Relaxed structures: Ba3InO

Biaxial strain was applied to Ba3InO in the (001) plane. Positive strain is tensile. Indices refer to the conventional cell of the ordered crystal (Pm-3m). The atoms and the rest of the lattice relaxed, so that the only stress is the imposed one.

Ba3InO (Pm-3m), relaxed in BLYP (SIESTA):
{"group": "Pm-3m", "cell": {"a": 5.634}, "sites": [["Ba", "3c", 0, 0.5, 0.5], ["In", "1a", 0, 0, 0], ["O", "1b", 0.5, 0.5, 0.5]]}

Ba3InO (Pm-3m), +1% biaxial strain in the (001) plane, relaxed in r2SCAN (our DFT code):
{"group": "P4/mmm", "cell": {"a": 5.561, "c": 5.454}, "sites": [["Ba", "1c", 0.5, 0.5, 0], ["Ba", "2e", 0, 0.5, 0.5], ["In", "1a", 0, 0, 0], ["O", "1d", 0.5, 0.5, 0.5]]}

Ba3InO (Pm-3m), +1% biaxial strain in the (001) plane, relaxed in PBEsol (our DFT code):
{"group": "P4/mmm", "cell": {"a": 5.471, "c": 5.37}, "sites": [["Ba", "1c", 0.5, 0.5, 0], ["Ba", "2e", 0, 0.5, 0.5], ["In", "1a", 0, 0, 0], ["O", "1d", 0.5, 0.5, 0.5]]}

Ba3InO (Pm-3m), +1% biaxial strain in the (001) plane, relaxed in TM (VASP):
{"group": "P4/mmm", "cell": {"a": 5.514, "c": 5.412}, "sites": [["Ba", "1c", 0.5, 0.5, 0], ["Ba", "2e", 0, 0.5, 0.5], ["In", "1a", 0, 0, 0], ["O", "1d", 0.5, 0.5, 0.5]]}

Ba3InO (Pm-3m), +1% biaxial strain in the (001) plane, relaxed in BLYP (SIESTA):
{"group": "P4/mmm", "cell": {"a": 5.69, "c": 5.573}, "sites": [["Ba", "1c", 0.5, 0.5, 0], ["Ba", "2e", 0, 0.5, 0.5], ["In", "1a", 0, 0, 0], ["O", "1d", 0.5, 0.5, 0.5]]}

Ba3InO (Pm-3m), +2% biaxial strain in the (001) plane, relaxed in r2SCAN (our DFT code):
{"group": "P4/mmm", "cell": {"a": 5.617, "c": 5.402}, "sites": [["Ba", "1c", 0.5, 0.5, 0], ["Ba", "2e", 0, 0.5, 0.5], ["In", "1a", 0, 0, 0], ["O", "1d", 0.5, 0.5, 0.5]]}

Ba3InO (Pm-3m), +2% biaxial strain in the (001) plane, relaxed in PBEsol (our DFT code):
{"group": "P4/mmm", "cell": {"a": 5.526, "c": 5.322}, "sites": [["Ba", "1c", 0.5, 0.5, 0], ["Ba", "2e", 0, 0.5, 0.5], ["In", "1a", 0, 0, 0], ["O", "1d", 0.5, 0.5, 0.5]]}

Ba3InO (Pm-3m), +2% biaxial strain in the (001) plane, relaxed in TM (VASP):
{"group": "P4/mmm", "cell": {"a": 5.569, "c": 5.363}, "sites": [["Ba", "1c", 0.5, 0.5, 0], ["Ba", "2e", 0, 0.5, 0.5], ["In", "1a", 0, 0, 0], ["O", "1d", 0.5, 0.5, 0.5]]}

Ba3InO (Pm-3m), +2% biaxial strain in the (001) plane, relaxed in BLYP (SIESTA):
{"group": "P4/mmm", "cell": {"a": 5.746, "c": 5.513}, "sites": [["Ba", "1c", 0.5, 0.5, 0], ["Ba", "2e", 0, 0.5, 0.5], ["In", "1a", 0, 0, 0], ["O", "1d", 0.5, 0.5, 0.5]]}

Ba3InO (Pm-3m), +3% biaxial strain in the (001) plane, relaxed in r2SCAN (our DFT code):
{"group": "P4/mmm", "cell": {"a": 5.672, "c": 5.352}, "sites": [["Ba", "1c", 0.5, 0.5, 0], ["Ba", "2e", 0, 0.5, 0.5], ["In", "1a", 0, 0, 0], ["O", "1d", 0.5, 0.5, 0.5]]}

Ba3InO (Pm-3m), +3% biaxial strain in the (001) plane, relaxed in PBEsol (our DFT code):
{"group": "P4/mmm", "cell": {"a": 5.58, "c": 5.275}, "sites": [["Ba", "1c", 0.5, 0.5, 0], ["Ba", "2e", 0, 0.5, 0.5], ["In", "1a", 0, 0, 0], ["O", "1d", 0.5, 0.5, 0.5]]}

Ba3InO (Pm-3m), +3% biaxial strain in the (001) plane, relaxed in TM (VASP):
{"group": "P4/mmm", "cell": {"a": 5.623, "c": 5.317}, "sites": [["Ba", "1c", 0.5, 0.5, 0], ["Ba", "2e", 0, 0.5, 0.5], ["In", "1a", 0, 0, 0], ["O", "1d", 0.5, 0.5, 0.5]]}

Ba3InO (Pm-3m), +3% biaxial strain in the (001) plane, relaxed in BLYP (SIESTA):
{"group": "P4/mmm", "cell": {"a": 5.803, "c": 5.457}, "sites": [["Ba", "1c", 0.5, 0.5, 0], ["Ba", "2e", 0, 0.5, 0.5], ["In", "1a", 0, 0, 0], ["O", "1d", 0.5, 0.5, 0.5]]}

Ba3InO (Pm-3m), +3% biaxial strain in the (001) plane, other dimensions held, relaxed in r2SCAN (our DFT code):
{"group": "P4/mmm", "cell": {"a": 5.672, "c": 5.506}, "sites": [["Ba", "1c", 0.5, 0.5, 0], ["Ba", "2e", 0, 0.5, 0.5], ["In", "1a", 0, 0, 0], ["O", "1d", 0.5, 0.5, 0.5]]}

Ba3InO (Pm-3m), +3% biaxial strain in the (001) plane, other dimensions held, relaxed in PBEsol (our DFT code):
{"group": "P4/mmm", "cell": {"a": 5.58, "c": 5.417}, "sites": [["Ba", "1c", 0.5, 0.5, 0], ["Ba", "2e", 0, 0.5, 0.5], ["In", "1a", 0, 0, 0], ["O", "1d", 0.5, 0.5, 0.5]]}

Ba3InO (Pm-3m), +3% biaxial strain in the (001) plane, other dimensions held, relaxed in TM (VASP):
{"group": "P4/mmm", "cell": {"a": 5.623, "c": 5.459}, "sites": [["Ba", "1c", 0.5, 0.5, 0], ["Ba", "2e", 0, 0.5, 0.5], ["In", "1a", 0, 0, 0], ["O", "1d", 0.5, 0.5, 0.5]]}

Ba3InO (Pm-3m), +3% biaxial strain in the (001) plane, other dimensions held, relaxed in BLYP (SIESTA):
{"group": "P4/mmm", "cell": {"a": 5.803, "c": 5.634}, "sites": [["Ba", "1c", 0.5, 0.5, 0], ["Ba", "2e", 0, 0.5, 0.5], ["In", "1a", 0, 0, 0], ["O", "1d", 0.5, 0.5, 0.5]]}
